Relaxed surfaces of LaBiO3 (C2/c)

Miller indices refer to the conventional cell with roughly a = 10.8 Å, b = 6.5 Å, c = 11.1 Å, beta = 108.3°. A slab's termination, or an adsorbate's site, needn't be the most stable one. Unless it was free, the lattice is the bulk crystal's, which may come from another functional.

A (111) slab (12 Bi, 12 La and 36 O atoms), relaxed in r2SCAN+rVV10 with the first 24 atoms held:
60
Lattice="6.3217 0 0 -0.3279 12.9403 0 0 0 29.508" pbc="T T F"
O 5.072 5.909 12.399
O 1.52 1.04 12.529
O 0.84 8.29 12.454
O 5.424 11.6 12.475
Bi 5.096 7.975 12.812
Bi 1.94 4.867 12.956
O 3.359 3.525 13.847
O 0.54 3.918 14.235
O 2.683 6.248 14.362
O 3.843 9.378 14.742
La 4.695 11.615 14.736
La 1.793 1.897 14.754
La 4.885 5.12 14.772
O 5.737 7.357 14.766
La 1.629 8.368 14.754
O 0.575 10.487 15.146
O 2.718 12.818 15.273
O 0.227 0.27 15.661
Bi 1.318 11.868 16.552
Bi 4.483 8.76 16.696
O 2.066 2.754 16.979
O 4.155 5.135 17.033
O 2.418 8.445 17.054
O 4.507 10.826 17.109
Bi 4.795 8.303 8.394
O 2.989 9.576 8.395
Bi 1.615 11.334 8.635
O 2.981 12.881 8.781
O 0.166 6.825 9.272
O 5.862 9.663 9.566
O 3.732 7.169 9.841
La 5.157 5.22 10.207
La 1.658 8.306 10.179
La 4.544 11.72 10.243
O 0.483 12.584 10.237
La 2.153 1.696 10.326
O 2.272 10.684 10.631
O 0.168 3.17 10.663
O 3.617 3.509 10.976
O 4.128 0.753 11.265
Bi 5.099 2.381 12.111
Bi 1.176 11.845 12.281
Bi 2.082 4.89 17.227
Bi 4.809 1.414 17.397
O 5.779 3.042 18.243
O 6.29 0.285 18.532
O 3.418 0.624 18.845
O 0.986 6.051 18.877
La 1.432 2.099 19.182
O 2.774 4.151 19.271
La 5.036 5.015 19.265
La 1.6 8.429 19.329
La 4.423 11.515 19.301
O 5.847 9.566 19.667
O 3.717 7.072 19.942
O 3.092 9.91 20.236
O 0.277 3.854 20.727
Bi 1.643 5.401 20.873
O 0.268 7.159 21.113
Bi 4.784 8.432 21.114

A (10-1) slab (12 Bi, 12 La and 36 O atoms), relaxed in r2SCAN+rVV10:
60
Lattice="6.4742 0 0 0 12.9632 0 0 0 29.1242" pbc="T T F"
Bi 5.89 1.345 7.697
O 1.406 0.953 7.934
O 5.512 12.341 8.238
Bi 1.14 11.287 8.643
O 6.402 9.703 9.28
O 5.946 2.541 9.464
O 2.684 10.06 9.825
O 2.761 3.824 9.953
La 1.772 1.755 10.113
La 4.866 4.596 10.085
La 1.596 8.037 10.149
La 4.641 11.239 10.142
O 0.712 12.297 10.513
O 6.247 6.514 10.681
O 3.685 0.361 10.798
O 3.217 6.481 10.941
Bi 2.329 4.91 12.115
O 5.492 10.567 12.224
O 4.379 4.178 12.277
Bi 5.41 7.641 12.273
O 0.978 8.556 12.295
Bi 1.053 11.175 12.349
Bi 4.245 1.409 12.523
O 2.254 2.208 12.466
O 6.161 6.478 13.829
O 0.214 12.527 13.769
O 3.468 0.016 13.886
O 2.899 5.977 14.005
La 4.786 11.088 14.498
La 1.466 1.398 14.562
La 4.786 4.67 14.626
La 1.631 7.879 14.562
O 2.899 9.782 15.119
O 3.468 2.779 15.239
O 6.161 9.28 15.295
O 0.214 3.231 15.355
Bi 4.245 1.386 16.601
O 2.254 0.587 16.659
Bi 1.053 4.584 16.775
O 0.978 7.202 16.83
O 4.379 11.58 16.847
O 5.492 5.191 16.901
Bi 5.41 8.117 16.851
Bi 2.329 10.848 17.009
O 3.217 9.278 18.184
O 3.685 2.434 18.327
O 6.247 9.244 18.443
O 0.712 3.461 18.612
La 1.772 1.04 19.011
La 4.641 4.519 18.982
La 1.596 7.721 18.975
La 4.866 11.163 19.039
O 2.761 11.935 19.172
O 2.684 5.698 19.299
O 5.946 0.255 19.661
O 6.402 6.055 19.845
Bi 1.14 4.471 20.481
O 5.512 3.417 20.886
O 1.406 1.842 21.19
Bi 5.89 1.45 21.428

A (11-3) slab (24 Bi, 24 La and 72 O atoms), relaxed in r2SCAN+rVV10:
120
Lattice="6.3217 0 0 0.2896 18.32 0 0 0 34.9964" pbc="T T F"
O 3.48 7.307 8.31
O 2.847 13.907 8.699
O 1.143 0.101 8.94
O 5.701 2.54 8.877
Bi 4.484 8.99 8.897
O 5.794 12.14 9.003
Bi 5.31 4.552 9.46
La 1.783 2.272 9.571
O 1.056 4.828 9.613
La 1.666 7.231 9.648
La 1.829 15.984 9.613
La 1.717 12.007 9.717
Bi 4.769 13.775 9.668
Bi 5.422 0.507 9.756
O 2.683 9.649 9.803
O 5.671 7.852 10.283
O 3.517 1.673 10.824
O 0.927 14.237 10.824
O 3.721 12.731 11.15
O 0.27 17.113 11.13
O 0.264 1.523 11.26
O 3.112 16.522 11.401
O 5 4.578 11.525
O 2.618 6.772 11.61
O 0.917 11.673 11.903
La 4.926 6.978 12.475
Bi 1.811 17.874 12.485
La 4.792 2.346 12.665
La 5.144 15.978 12.705
Bi 2.017 5.099 12.821
Bi 1.546 13.554 12.775
La 5.017 11.552 12.853
O 4.266 9.192 13.024
Bi 2.174 9.59 13.051
O 5.812 13.78 13.349
O 4.597 0.07 13.483
O 1.012 16.372 13.739
O 0.502 6.228 13.755
O 2.804 11.485 13.853
O 3.417 6.021 14.136
O 3.219 3.275 14.294
O 6.056 2.874 14.685
O 4.141 16.046 14.845
O 5.914 11.291 15.036
O 1.782 9.105 15.066
Bi 4.789 17.959 15.54
Bi 4.66 4.106 15.661
O 2.429 0.013 15.828
La 1.781 6.801 15.808
La 1.7 2.299 15.924
O 1.261 13.681 15.909
La 1.971 16.001 15.949
La 1.92 11.394 16.054
Bi 5.486 13.926 16.13
Bi 5.296 9.6 16.16
O 1.478 4.626 16.76
O 6.067 15.928 16.849
O 3.944 2.605 16.956
O 3.837 10.711 17.265
O 0.229 7.687 17.418
O 0.389 10.407 17.578
O 3.102 7.383 17.731
O 2.996 15.49 18.04
O 0.872 2.166 18.148
O 5.461 13.468 18.236
Bi 1.643 8.494 18.837
Bi 1.453 4.168 18.867
La 5.019 6.7 18.942
La 4.969 2.094 19.047
O 5.678 4.413 19.088
La 5.239 15.795 19.072
La 5.158 11.293 19.188
O 4.51 18.081 19.169
Bi 2.279 13.988 19.335
Bi 2.15 0.135 19.457
O 5.157 8.99 19.931
O 1.025 6.803 19.961
O 2.798 2.048 20.152
O 0.883 15.22 20.312
O 3.72 14.819 20.703
O 3.522 12.073 20.861
O 4.135 6.609 21.143
O 6.437 11.866 21.241
O 5.927 1.722 21.257
O 2.342 18.024 21.513
O 1.127 4.314 21.647
Bi 4.765 8.504 21.946
O 2.673 8.902 21.972
La 1.922 6.542 22.144
Bi 5.393 4.54 22.221
Bi 4.922 12.995 22.175
La 1.795 2.116 22.291
La 2.147 15.749 22.331
Bi 5.128 0.22 22.511
La 2.013 11.116 22.522
O 6.023 6.421 23.093
O 4.321 11.322 23.386
O 1.939 13.517 23.471
O 3.827 1.573 23.596
O 0.353 16.571 23.736
O 3.218 5.363 23.847
O 0.347 0.981 23.867
O 6.012 3.857 24.172
O 3.422 16.421 24.172
O 1.268 10.242 24.713
O 4.256 8.445 25.194
Bi 1.517 17.587 25.241
Bi 2.17 4.319 25.329
La 5.222 6.087 25.28
La 5.273 10.863 25.348
La 5.11 2.11 25.383
O 5.883 13.266 25.383
La 5.156 15.822 25.426
Bi 1.629 13.543 25.537
O 1.145 5.955 25.994
Bi 2.455 9.104 26.099
O 1.238 15.554 26.119
O 5.796 17.993 26.056
O 4.092 4.187 26.298
O 3.459 10.787 26.687

A (311) slab (24 Bi, 24 La and 72 O atoms), relaxed in r2SCAN+rVV10:
120
Lattice="11.1263 0 0 -3.9535 12.326 0 0 0 32.7631" pbc="T T F"
Bi -0.265 11.592 8.183
O 2.177 11.239 8.256
La 6.72 1.043 8.537
O 4.436 1.148 8.614
O 6.074 3.335 8.848
O -2.211 12.264 8.894
O 1.454 3.579 9.063
Bi 0.584 1.772 9.572
La 3.758 3.196 9.717
La 2.13 9.332 9.709
O 4.133 8.164 10.018
O 0.035 10.716 10.073
O 3.063 5.349 10.399
Bi 7.038 4.088 10.572
O 7.897 9.396 10.622
Bi 5.891 10.104 10.571
O 7.434 1.171 10.698
O 6.306 6.115 10.731
La 0.684 5.348 10.85
O 2.203 1.603 11.003
O 0.961 7.664 10.957
La -1.988 11.375 11.136
Bi 4.295 6.675 11.409
O 3.046 10.544 11.4
O 6.706 11.944 11.394
O -0.113 2.871 11.467
O 5.286 3.507 11.587
O -1.56 5.911 12.037
Bi 6.038 -0.001 12.088
La 7.8 7.574 12.106
La 9.295 1.361 12.317
O 5.718 9.108 12.422
Bi 1.398 2.576 13.028
O 8.038 3.301 12.983
O 1.298 4.731 12.983
Bi 0.473 8.603 13.014
O 3.77 12.264 13.436
O 2.448 7.941 13.454
O -1.871 11.842 13.462
La 3.787 9.836 13.647
O 1.303 10.62 13.73
Bi 9.119 4.9 13.831
O 7.171 5.837 13.788
La 5.731 3.785 13.892
O -2.549 8.812 13.956
O 5.539 1.383 14.159
O -0.388 2.038 14.152
Bi -3.264 10.702 14.613
O 0.043 7.38 14.815
La 1.987 6.003 14.909
O 3.84 4.411 15.092
La -0.092 12.159 15.05
Bi 7.112 1.061 15.585
Bi 6.303 6.989 15.889
O 6.791 3.134 15.967
O 4.006 10.147 15.992
O -1.634 10.575 16.013
O 2.502 1.537 16.119
La -1.589 8.187 16.266
O 1.35 4.146 16.403
O 8.221 6.213 16.36
La 0.034 2.172 16.497
O 7.069 8.822 16.644
O 5.566 0.212 16.771
O 2.781 7.226 16.796
O -3.874 12.11 16.75
Bi 3.269 3.37 16.874
Bi 2.46 9.298 17.179
O 5.732 5.949 17.671
La 5.71 10.526 17.713
O 9.528 2.979 17.949
La 7.585 4.356 17.854
Bi -2.244 11.984 18.15
O -1.167 8.321 18.611
O 4.033 8.976 18.604
O 0.994 1.547 18.807
Bi 0.453 5.459 18.932
La 3.84 6.574 18.872
O 2.4 4.522 18.975
O 4.316 12.065 19.033
La 5.785 0.524 19.116
O 7.124 2.418 19.309
O 1.848 10.421 19.327
O 7.489 10.843 19.301
Bi 9.099 1.756 19.749
Bi 8.174 7.783 19.735
O 8.274 5.628 19.781
O 1.534 7.058 19.78
O 3.854 1.251 20.341
La 0.277 8.998 20.446
La 1.772 2.786 20.657
O 0.006 4.448 20.727
Bi 3.534 10.36 20.676
O 4.286 6.852 21.176
O -1.442 7.488 21.297
Bi 5.276 3.684 21.354
O -1.088 10.741 21.37
O 2.573 12.142 21.363
La -3.52 11.31 21.628
O 8.611 2.695 21.806
O 7.369 8.757 21.761
La 8.887 5.011 21.913
O 3.266 4.244 22.032
O 1.675 0.963 22.141
O 2.138 9.189 22.065
Bi 3.68 0.255 22.192
Bi 2.534 6.271 22.191
O 6.509 5.01 22.364
O 5.439 2.195 22.745
O 5.583 11.97 22.69
La 5.813 7.163 23.046
La 7.442 1.027 23.054
Bi -2.138 8.587 23.191
O 8.118 6.78 23.7
O 3.498 7.024 23.915
O -3.297 10.421 23.869
O 5.135 9.211 24.15
La 2.852 9.316 24.226
O 3.441 11.446 24.507
Bi 5.883 11.093 24.58

A (100) slab (24 Bi, 24 La and 72 O atoms), relaxed in r2SCAN+rVV10 with the first 52 atoms held:
120
Lattice="11.2091 0 0 0 12.9484 0 0 0 31.126" pbc="T T F"
O 3.295 2.251 12.236
O 8.899 4.223 12.236
O 3.295 8.725 12.236
O 8.899 10.697 12.236
La 1.117 1.593 12.982
La 6.722 4.881 12.982
La 1.117 8.068 12.982
La 6.722 11.355 12.982
O 10.149 2.251 13.728
O 4.545 4.223 13.728
O 10.149 8.725 13.728
O 4.545 10.697 13.728
Bi 4.974 2.212 14.344
Bi 10.579 4.262 14.344
Bi 4.974 8.686 14.344
Bi 10.579 10.736 14.344
O 6.952 2.914 14.52
O 1.348 3.56 14.52
O 6.952 9.388 14.52
O 1.348 10.034 14.52
O 1.86 0.375 14.882
O 7.464 6.1 14.882
O 1.86 6.849 14.882
O 7.464 12.574 14.882
La 8.682 1.619 15.563
La 3.077 4.856 15.563
La 8.682 8.093 15.563
La 3.077 11.33 15.563
O 4.295 2.862 16.244
O 9.899 3.612 16.244
O 4.295 9.337 16.244
O 9.899 10.086 16.244
O 10.412 0.323 16.606
O 4.807 6.151 16.606
O 10.412 6.797 16.606
O 4.807 12.626 16.606
Bi 1.181 1.025 16.782
Bi 6.785 5.449 16.782
Bi 1.181 7.499 16.782
Bi 6.785 11.923 16.782
O 7.215 0.986 17.398
O 1.61 5.488 17.398
O 7.215 7.46 17.398
O 1.61 11.963 17.398
La 5.037 1.644 18.144
La 10.642 4.83 18.144
La 5.037 8.118 18.144
La 10.642 11.305 18.144
O 2.86 0.986 18.89
O 8.464 5.488 18.89
O 2.86 7.46 18.89
O 8.464 11.963 18.89
La 8.322 7.416 8.401
La 2.718 12.007 8.401
O 10.506 6.524 8.51
O 4.902 12.899 8.51
O 6.045 7.117 8.616
O 0.44 12.305 8.616
Bi 0.469 1.52 9.509
Bi 6.074 4.954 9.509
Bi 0.655 7.933 9.469
Bi 6.26 11.49 9.469
O 2.482 7.028 9.745
O 8.087 12.394 9.746
O 9.55 2.702 9.829
O 3.946 3.772 9.829
O 9.059 9.11 9.772
O 3.454 10.313 9.773
O 2.501 0.696 9.887
O 8.106 5.779 9.887
La 4.538 8.015 10.248
La 10.143 11.407 10.247
La 4.663 1.551 10.357
La 10.267 4.924 10.358
O 6.565 3.095 11.07
O 0.961 3.378 11.069
O 11.033 0.526 11.23
O 5.428 5.948 11.23
O 11.166 7.003 11.24
O 5.562 12.421 11.24
O 6.416 9.378 11.399
O 0.811 10.047 11.4
Bi 8.511 2.198 11.543
Bi 2.906 4.277 11.542
Bi 8.406 8.68 11.772
Bi 2.803 10.743 11.772
Bi 3.352 5.442 19.354
Bi 8.957 7.506 19.354
Bi 8.853 1.039 19.583
Bi 3.249 11.909 19.584
O 5.344 6.138 19.726
O 10.948 6.808 19.727
O 6.331 2.711 19.896
O 0.592 3.765 19.886
O 6.197 9.183 19.886
O 0.727 10.237 19.896
O 10.799 0.142 20.056
O 5.194 12.807 20.057
La 1.492 1.686 20.769
La 7.097 11.262 20.768
La 7.221 4.778 20.879
La 1.617 8.17 20.879
O 3.653 2.541 21.239
O 9.258 10.407 21.239
O 7.813 0.535 21.297
O 2.209 12.413 21.297
O 9.277 3.791 21.38
O 2.7 5.873 21.353
O 8.305 7.076 21.354
O 3.672 9.157 21.381
Bi 5.686 1.717 21.617
Bi 0.081 11.231 21.617
Bi 11.104 4.695 21.657
Bi 5.499 8.253 21.657
O 5.715 3.88 22.51
O 0.11 9.068 22.51
O 1.253 3.287 22.616
O 6.857 9.662 22.616
La 3.437 4.179 22.725
La 9.042 8.77 22.725

A (31-2) slab (16 Bi, 16 La and 48 O atoms), relaxed in r2SCAN+rVV10 with the first 31 atoms held:
80
Lattice="11.3065 0 0 -1.8429 10.9726 0 0 0 28.0675" pbc="T T F"
Bi 4.945 1.861 11.857
La 2.807 5.757 11.947
Bi 0.669 9.652 12.037
O 7.876 4.531 12.22
O 5.111 5.222 12.351
O 3.035 10.818 12.593
La 0.897 1.68 12.69
O 6.558 9.844 12.705
O -1.279 10.168 12.652
Bi 10.264 5.632 12.813
O 2.041 3.73 13.055
La 8.466 8.534 13.457
O 5.427 2.364 13.859
Bi 8.51 0.463 14.101
La 6.57 4.415 14.223
O -0.933 7.224 14.208
O 2.59 6.249 14.32
O 6.904 6.9 14.261
O 2.357 0.873 14.563
O 10.899 1.564 14.693
Bi 4.956 7.415 14.876
La 4.661 0.338 14.967
Bi 2.523 4.234 15.057
O 7.887 10.085 15.24
O 5.122 10.776 15.37
O 4.888 5.4 15.613
O 8.412 4.425 15.725
O 0.575 4.749 15.672
La 0.908 7.234 15.71
Bi 0.811 0.213 15.833
O 2.052 9.284 16.074
O 3.557 2.249 7.919
Bi 7.096 0.041 8.104
O 4.211 6.134 8.106
Bi 2.937 7.629 8.601
O 1.262 6.345 8.67
O 8.742 1.31 8.763
Bi 0.883 3.851 8.805
La 4.473 4.05 8.786
La 2.908 0.478 8.995
O 0.632 1.514 9.053
O 5.353 0.02 9.3
O 6.062 9.602 9.286
O 6.626 4.366 9.723
Bi 10.385 0.261 9.767
La -0.619 7.007 9.798
O 10.487 4.482 9.878
O 0.22 9.208 9.969
O 2.481 4.069 10.141
La 8.468 2.991 10.52
O 3.481 7.725 10.635
Bi 6.696 5.943 11.154
O 2.623 0.693 11.298
La 4.745 9.823 11.251
O 6.947 1.381 11.356
O 10.164 1.526 11.373
O 9.066 6.939 11.582
O 0.536 6.568 11.714
La 10.241 3.14 16.565
O 4.904 1.828 16.875
O 5.281 7.914 16.896
O 8.46 1.556 17.141
O 0.965 1.798 17.214
Bi 8.321 5.894 17.277
La 6.556 9.968 17.295
O -0.471 7.356 17.578
O 2.305 6.854 17.81
La 4.561 5.673 17.974
Bi 6.653 1.915 18.132
Bi 2.79 9.201 18.079
O 9.837 4.773 18.234
O 6.717 4.952 18.179
La 3.027 1.894 18.264
O 4.51 10.805 18.398
O 8.425 9.538 18.466
O 1.098 10.422 18.629
O 3.409 3.936 18.775
Bi 0.481 5.919 18.913
La -0.878 9.057 19.141
O -0.017 7.332 20.316

A (31-1) slab (16 Bi, 16 La and 48 O atoms), relaxed in r2SCAN+rVV10 with the first 32 atoms held:
80
Lattice="11.3065 0 0 3.7179 10.4867 0 0 0 28.3602" pbc="T T F"
O 3.777 6.363 11.847
O 7.968 0.429 12.342
Bi 9.666 6.843 12.349
Bi 13.232 9.486 12.272
La 9.427 2.453 12.588
La 1.87 5.053 12.6
La 5.619 7.654 12.613
La 9.382 10.297 12.6
Bi 1.814 0.621 12.929
Bi 5.38 3.264 12.852
O 7.078 9.678 12.859
O 11.269 3.744 13.353
O 4.313 9.443 13.521
O 3.432 3.535 13.606
O 10.148 8.319 13.793
O 7.745 3.156 14.139
O 5.447 1.612 14.221
O 6.762 6.936 14.567
O 9.761 1.234 14.754
O 12.597 5.812 14.839
O 1.923 1.025 15.007
Bi 11.378 4.147 15.432
Bi 7.813 1.505 15.509
O 9.832 5.577 15.501
La 11.292 7.601 15.748
La 3.765 2.316 15.772
La 7.528 4.959 15.76
La 3.734 10.202 15.76
O 5.224 4.34 16.018
Bi 7.244 8.412 16.011
Bi 3.679 5.77 16.088
O 13.133 8.893 16.513
O 7.637 3.361 8.019
O 6.929 7.195 8.39
O 2.182 1.033 9.007
Bi 11.465 4.029 9.04
O 13.15 5.885 9.246
Bi 8.073 1.892 9.33
O 10.185 2.202 9.332
La 7.39 5.171 9.394
La 0.226 0.153 9.598
O 4.844 4.664 9.634
O 10.094 5.471 9.665
Bi 3.856 6.517 9.7
La 11.544 7.523 9.68
La 3.399 2.68 9.793
Bi 7.264 8.655 9.777
O 13.247 9.082 10.157
O 5.232 8.845 10.468
O 1.375 3.498 10.691
O 7.857 3.233 10.921
O 9.705 8.455 10.923
O 7.348 6.979 11.167
O 4.774 1.807 11.408
O 10.767 0.641 11.741
O 11.759 6.825 11.829
O 5.151 8.43 16.531
O 2.425 4.128 16.619
O 8.418 2.962 16.952
O 9.562 8.277 17.193
O 5.335 1.535 17.439
O 7.206 6.801 17.437
O 0.511 1.27 17.669
O 11.678 6.411 17.892
O 3.663 6.173 18.203
La 9.793 2.089 18.567
Bi 9.646 6.6 18.583
O 8.348 0.105 18.726
La 5.366 7.732 18.681
Bi 13.054 8.738 18.66
O 6.816 9.785 18.696
La 1.66 4.615 18.762
O 3.008 2.567 19.028
Bi 5.119 2.877 19.03
La 9.52 10.085 18.967
O 3.76 9.37 19.115
Bi 1.727 0.74 19.32
O 11.01 3.736 19.353
O 9.981 8.061 19.97
O 5.555 1.408 20.342

A (21-1) slab (20 Bi, 20 La and 60 O atoms), relaxed in r2SCAN+rVV10 with the first 34 atoms held:
100
Lattice="12.9445 0 0 3.5504 14.0483 0 0 0 26.2577" pbc="T T F"
O 10.8 0.293 11.346
O 10.049 5.02 11.293
O 5.686 6.848 11.322
O 14.992 8.327 11.42
Bi 10.536 14.032 11.94
O 1.355 2.823 11.972
La 7.029 12.228 12.099
La 13.501 12.228 12.099
O 9.152 7.584 12.226
Bi 3.521 10.423 12.258
O 8.46 2.08 12.777
O 4.821 3.559 12.876
O 13.402 5.387 12.905
O 12.651 10.114 12.852
Bi 10.587 9.726 13.013
O 9.175 12.82 12.995
La 6.938 7.78 13.113
La 13.435 7.75 13.145
Bi 9.787 5.804 13.245
O 11.199 2.711 13.263
O 7.722 5.416 13.406
O 6.971 10.144 13.353
O 15.552 11.971 13.382
O 11.914 13.45 13.48
Bi 3.908 5.107 14
O 11.221 7.946 14.032
La 6.873 3.303 14.159
La 13.345 3.303 14.159
Bi 9.837 1.498 14.318
O 6.075 12.707 14.286
O 5.382 7.203 14.837
O 6.023 1.189 14.912
O 14.688 8.683 14.936
O 10.324 10.51 14.965
La 12.212 2.07 8.167
Bi 2.949 4.253 8.209
O 0.987 3.52 8.268
O 10.224 2.605 8.661
O 5.006 5.85 8.681
O 14.709 7.698 8.676
O 6.204 11.947 8.657
Bi 7.058 13.968 8.764
Bi 6.883 9.588 8.934
O 3.855 2.556 8.97
O 10.599 9.199 9.144
La 4.013 11.73 9.216
O 0.094 0.016 9.265
O 7.704 7.44 9.318
O 8.905 13.269 9.281
O 4.898 9.426 9.579
La 9.942 11.264 9.598
Bi 6.654 5.707 9.898
La 3.656 7.322 9.941
Bi 13.532 8.87 9.877
La 10.079 7.253 10.055
O 2.664 4.862 10.304
O 12.268 2.507 10.436
O 7.926 10.413 10.541
O 15.181 11.021 10.682
O 3.129 0.261 10.82
La 9.973 2.679 10.927
Bi 13.449 4.58 10.899
O 12.319 7.436 10.878
O 11.438 12.419 10.883
La 3.494 2.569 11.231
Bi 12.869 0.65 11.302
O 4.752 11.914 11.395
O 2.618 3.705 14.879
La 3.904 12.807 15.094
Bi 3.946 0.686 15.165
Bi 6.881 10.944 15.341
La 10.415 12.917 15.299
O 9.004 3.104 15.443
O 8.034 8.002 15.394
O 0.402 1.226 15.52
O 5.198 4.521 15.586
O 12.428 5.082 15.72
O 4.74 10.656 15.753
O 8.152 12.937 16.03
Bi 13.549 9.881 16.149
La 10.215 8.207 16.168
La 3.868 8.397 16.285
Bi 6.774 6.558 16.365
O 12.243 13.386 16.648
O 2.509 6.206 16.666
La 10.528 4.196 16.767
O 12.599 8.17 16.861
O 3.409 1.627 16.979
La 3.397 3.841 17.056
O 9.833 6.217 17.137
O 15.778 12.907 17.207
Bi 13.483 6.039 17.277
Bi 0.514 1.626 17.575
O 1.091 3.653 17.606
O 5.599 7.721 17.587
O 15.154 9.825 17.575
O 11.353 2.045 17.661
La 13.715 13.953 18.005
Bi 2.98 11.427 18.706
O 14.213 12.211 19.426

A (11-1) slab (8 Bi, 8 La and 24 O atoms), relaxed in r2SCAN+rVV10 with the first 14 atoms held:
40
Lattice="6.3217 0 0 -0.0191 11.3065 0 0 0 25.9207" pbc="T T F"
Bi 1.959 3.074 10.888
O 6.071 0.166 11.047
La 4.904 4.693 11.747
La 1.708 10.332 11.706
O 0.559 3.553 12.406
O 3.378 3.008 12.497
Bi 4.672 0.645 12.566
O 3.909 10.002 12.86
O 4.175 6.533 13.061
Bi 2.109 6.639 13.527
O 0.855 9.025 13.522
O 1.539 0.484 13.737
La 1.812 2.789 14.347
La 4.963 8.442 14.347
O 0.648 5.058 7.686
Bi 4.994 4.961 8.262
O 3.807 7.078 8.315
O 4.352 10.18 8.558
La 1.64 6.486 9.122
La 4.878 0.903 9.2
O 4.942 3.201 9.636
Bi 4.365 8.479 9.751
O 5.733 5.986 10.011
O 2.306 8.542 10.33
O 2.63 5.039 10.636
O 3.301 0.715 10.917
O 2.149 5.095 14.964
Bi 1.503 10.25 15.138
O 2.74 7.877 15.181
O 5.765 10.377 15.63
O 6.097 6.875 15.728
O 0.1 2.485 16.016
Bi 5.18 4.985 16.11
O 2.88 1.887 16.364
La 4.943 0.918 16.815
La 1.872 6.463 16.945
O 3.814 5.593 17.502
O 0.407 4.74 17.567
Bi 1.328 2.702 17.844
O 6.28 1.26 18.507

A (112) slab (24 Bi, 24 La and 72 O atoms), relaxed in r2SCAN+rVV10 with the first 46 atoms held:
120
Lattice="12.6434 0 0 2.6786 16.7342 0 0 0 26.2633" pbc="T T F"
O 5.428 11.263 11.096
O 11.75 11.263 11.096
La 7.642 12.238 11.361
La 13.964 12.238 11.361
O 3.534 13.213 11.626
O 9.856 13.213 11.626
O 1.757 6.23 11.965
O 8.079 6.23 11.965
Bi 4.946 5.075 12.215
Bi 11.268 5.075 12.215
La 4.386 15.366 12.233
La 10.708 15.366 12.233
O 6.588 14.17 12.318
O 12.91 14.17 12.318
O 6.365 3.54 12.705
O 12.687 3.54 12.705
O 3.847 8.505 12.668
O 10.168 8.505 12.668
Bi 1.781 8.104 12.927
Bi 8.103 8.104 12.927
La 4.799 1.727 13.132
La 11.121 1.727 13.132
O 8.73 16.376 13.078
O 15.052 16.376 13.078
O 3.547 3.812 13.185
O 9.868 3.812 13.185
Bi 4.174 12.084 13.336
Bi 10.496 12.084 13.336
O 2.109 11.683 13.595
O 8.431 11.683 13.595
O 5.912 16.648 13.559
O 12.234 16.648 13.559
O 5.689 6.018 13.945
O 12.011 6.018 13.945
La 1.569 4.822 14.031
La 7.891 4.822 14.031
Bi 7.331 15.113 14.048
Bi 13.653 15.113 14.048
O 4.198 13.958 14.299
O 10.52 13.958 14.299
O 2.422 6.975 14.637
O 8.743 6.975 14.637
La 4.635 7.95 14.902
La 10.957 7.95 14.902
O 6.849 8.925 15.167
O 13.171 8.925 15.167
La 7.661 0 8.035
O 9.994 0.564 8.018
O 5.288 0.119 8.284
O 7.365 2.058 8.641
Bi 13.949 9.289 8.615
Bi 7.639 9.428 8.596
O 11.966 10.384 8.574
O 5.655 10.536 8.553
La 4.852 2.437 8.934
La 10.886 2.725 8.858
O 12.705 1.374 9.106
O 9.283 7.772 9.128
O 2.997 7.649 9.177
Bi 11.321 12.29 9.303
Bi 4.957 12.374 9.345
O 2.771 3.537 9.376
O 13.111 13.274 9.404
O 6.735 13.469 9.495
La 1.661 5.91 9.735
La 7.886 6.085 9.711
O 12.845 7.861 9.721
Bi 13.34 16.28 9.739
O 6.519 8.055 9.757
O 9.221 4.08 9.873
O 12.593 4.085 9.866
O 6.249 4.168 9.967
O 11.182 15.915 9.958
O 2.294 10.32 10.139
O 8.671 10.424 10.104
Bi 7.313 15.855 10.127
La 10.812 9.026 10.34
O 5.371 16.39 10.315
Bi 1.266 2.434 10.428
La 4.452 9.065 10.351
Bi 7.735 2.765 10.658
O 5.075 1.382 10.833
O 10.363 1.402 10.781
O 10.845 2.072 15.431
O 5.557 2.051 15.482
Bi 8.185 0.688 15.605
Bi 2.011 1.02 15.835
O 13.228 3.798 15.949
La 14.147 11.123 15.913
La 7.787 11.162 15.923
Bi 11.286 4.333 16.136
O 3.661 9.868 16.124
O 9.928 9.764 16.16
O 7.417 4.273 16.305
O 12.35 16.02 16.296
O 6.006 16.103 16.397
O 9.377 16.107 16.391
Bi 5.259 3.908 16.524
O 12.08 12.133 16.506
O 5.754 12.327 16.542
La 4.294 14.278 16.528
La 10.712 14.103 16.552
O 11.864 6.719 16.768
O 5.488 6.914 16.859
Bi 13.642 7.814 16.918
O 3.185 16.651 16.887
Bi 7.278 7.897 16.96
O 9.316 12.416 17.135
O 2.958 12.539 17.086
O 3.215 2.079 17.157
La 11.069 1.017 17.329
La 5.034 0.728 17.405
O 8.555 1.396 17.622
Bi 4.65 10.899 17.649
O 12.944 9.652 17.71
O 6.633 9.803 17.689
Bi 10.96 10.76 17.667
O 10.632 3.335 17.979
O 5.926 2.89 18.246
La 8.259 3.453 18.228
